Relaxed structures: P42/mnm RuO2(100) on Fm-3m LaMg3(110)

3 cells of RuO2(100) on 1 of LaMg3(110), with [01-1] along [1-10]; the film is strained by −1.9% and −3.5% in the plane and +3.5% along its normal. The learned potential PET-MAD placed the film on the substrate, for up to three pairs of terminations. DFT then relaxed up to 6 Å on each side of the interface, with the rest of the substrate held and the rest of the film rigid, and the same atoms of each slab alone.

The interface (5 La, 15 Mg, 36 O and 18 Ru atoms), relaxed in r2SCAN+rVV10:
74
Lattice="5.2818 0 0 0 7.4696 0 0 0 40.32" pbc="T T F"
Mg 2.632 1.953 7.106
Mg 2.633 5.513 7.102
La 5.273 7.466 7.258
Mg 5.276 3.732 7.44
La 2.639 3.737 9.789
Mg 2.639 7.466 9.803
Mg 5.28 1.846 9.876
Mg 5.281 5.622 9.876
La 0 0 12.45
Mg 2.641 1.867 12.45
Mg 0 3.735 12.45
Mg 2.641 5.602 12.45
Mg 2.644 0.003 14.976
La 2.651 3.732 15.015
Mg 0.044 1.691 15.328
Mg 5.253 5.78 15.304
Mg 5.223 3.773 17.716
Mg 2.397 5.729 17.745
Mg 2.898 1.802 17.823
O 2.692 0.009 18.685
O 0.678 5.288 18.668
O 4.58 2.272 18.764
La 0.002 0.007 19.241
Ru 1.226 4.795 20.58
Ru 4.899 2.629 20.745
Ru 2.696 7.044 20.723
O 4.582 0.563 21.336
O 1.24 3.055 21.543
O 2.813 5.394 21.581
O 0.183 5.535 22.049
O 1.977 0.514 22.161
O 3.824 2.992 22.194
Ru 3.929 4.761 23.017
Ru 0.341 7.278 22.958
Ru 2.2 2.251 23.051
O 0.537 1.548 23.864
O 2.339 4.016 23.928
O 4.055 6.536 23.874
O 4.97 4.035 24.445
O 1.413 6.528 24.404
O 3.205 1.528 24.475
Ru 4.783 2.291 25.337
Ru 1.255 4.794 25.326
Ru 3.006 7.264 25.326
O 4.59 0.558 26.244
O 1.069 3.048 26.244
O 2.829 5.537 26.244
O 1.948 0.562 26.714
O 3.708 3.052 26.714
O 0.187 5.542 26.714
Ru 2.155 2.272 27.638
Ru 3.916 4.762 27.638
Ru 0.395 7.252 27.638
O 0.575 1.522 28.519
O 2.336 4.012 28.519
O 4.096 6.502 28.519
O 3.218 1.524 29.075
O 4.979 4.013 29.075
O 1.457 6.503 29.075
Ru 4.812 2.264 29.964
Ru 1.29 4.753 29.964
Ru 3.051 7.243 29.964
O 4.655 0.507 30.83
O 1.134 2.997 30.83
O 2.894 5.487 30.83
O 2.025 0.497 31.436
O 3.785 2.987 31.436
O 0.264 5.476 31.436
Ru 2.109 2.306 32.284
Ru 3.869 4.796 32.284
Ru 0.348 7.286 32.284
O 0.743 1.404 33.219
O 2.503 3.894 33.219
O 4.264 6.384 33.219

The slab of Fm-3m LaMg3(110) alone (5 La and 15 Mg atoms), relaxed in r2SCAN+rVV10:
20
Lattice="5.2818 0 0 0 7.4696 0 0 0 24" pbc="T T F"
Mg 2.632 1.953 6.646
Mg 2.633 5.513 6.643
La 5.273 7.466 6.799
Mg 5.276 3.732 6.981
La 2.639 3.737 9.329
Mg 2.639 7.466 9.343
Mg 5.28 1.846 9.416
Mg 5.281 5.622 9.417
La 0 0 11.991
Mg 2.641 1.867 11.991
Mg 0 3.735 11.991
Mg 2.641 5.602 11.991
Mg 5.275 1.858 14.596
Mg 5.275 5.61 14.595
La 2.634 3.735 14.698
Mg 2.635 7.469 14.674
Mg 5.274 3.734 17.05
La 5.274 7.468 17.264
Mg 2.633 1.931 17.417
Mg 2.632 5.536 17.419

The strained slab of P42/mnm RuO2(100) alone (36 O and 18 Ru atoms), relaxed in r2SCAN+rVV10:
54
Lattice="5.2818 0 0 0 7.4696 0 0 0 26.88" pbc="T T F"
O 3.375 1.428 6.682
O 5.136 3.918 6.682
O 1.614 6.408 6.682
Ru 4.717 2.346 7.643
Ru 1.196 4.836 7.643
Ru 2.956 7.326 7.643
O 4.64 0.533 8.484
O 1.119 3.023 8.484
O 2.879 5.513 8.484
O 1.986 0.544 9.098
O 3.746 3.034 9.098
O 0.225 5.524 9.098
Ru 2.139 2.302 9.962
Ru 3.899 4.792 9.962
Ru 0.378 7.282 9.962
O 0.532 1.572 10.839
O 2.293 4.061 10.839
O 4.053 6.551 10.839
O 3.17 1.571 11.405
O 4.931 4.06 11.405
O 1.41 6.55 11.405
Ru 4.754 2.319 12.29
Ru 1.233 4.809 12.29
Ru 2.993 7.299 12.29
O 4.57 0.585 13.201
O 1.049 3.075 13.201
O 2.809 5.564 13.201
O 1.928 0.589 13.671
O 3.688 3.079 13.671
O 0.167 5.569 13.671
Ru 2.135 2.299 14.595
Ru 3.896 4.789 14.595
Ru 0.375 7.279 14.595
O 0.555 1.549 15.476
O 2.316 4.039 15.476
O 4.076 6.529 15.476
O 3.198 1.551 16.032
O 4.958 4.04 16.032
O 1.437 6.53 16.032
Ru 4.792 2.291 16.921
Ru 1.27 4.78 16.921
Ru 3.031 7.27 16.921
O 4.635 0.534 17.787
O 1.114 3.024 17.787
O 2.874 5.514 17.787
O 2.005 0.524 18.393
O 3.766 3.014 18.393
O 0.244 5.503 18.393
Ru 2.089 2.333 19.241
Ru 3.849 4.823 19.241
Ru 0.328 7.313 19.241
O 0.723 1.431 20.176
O 2.483 3.921 20.176
O 4.244 6.411 20.176
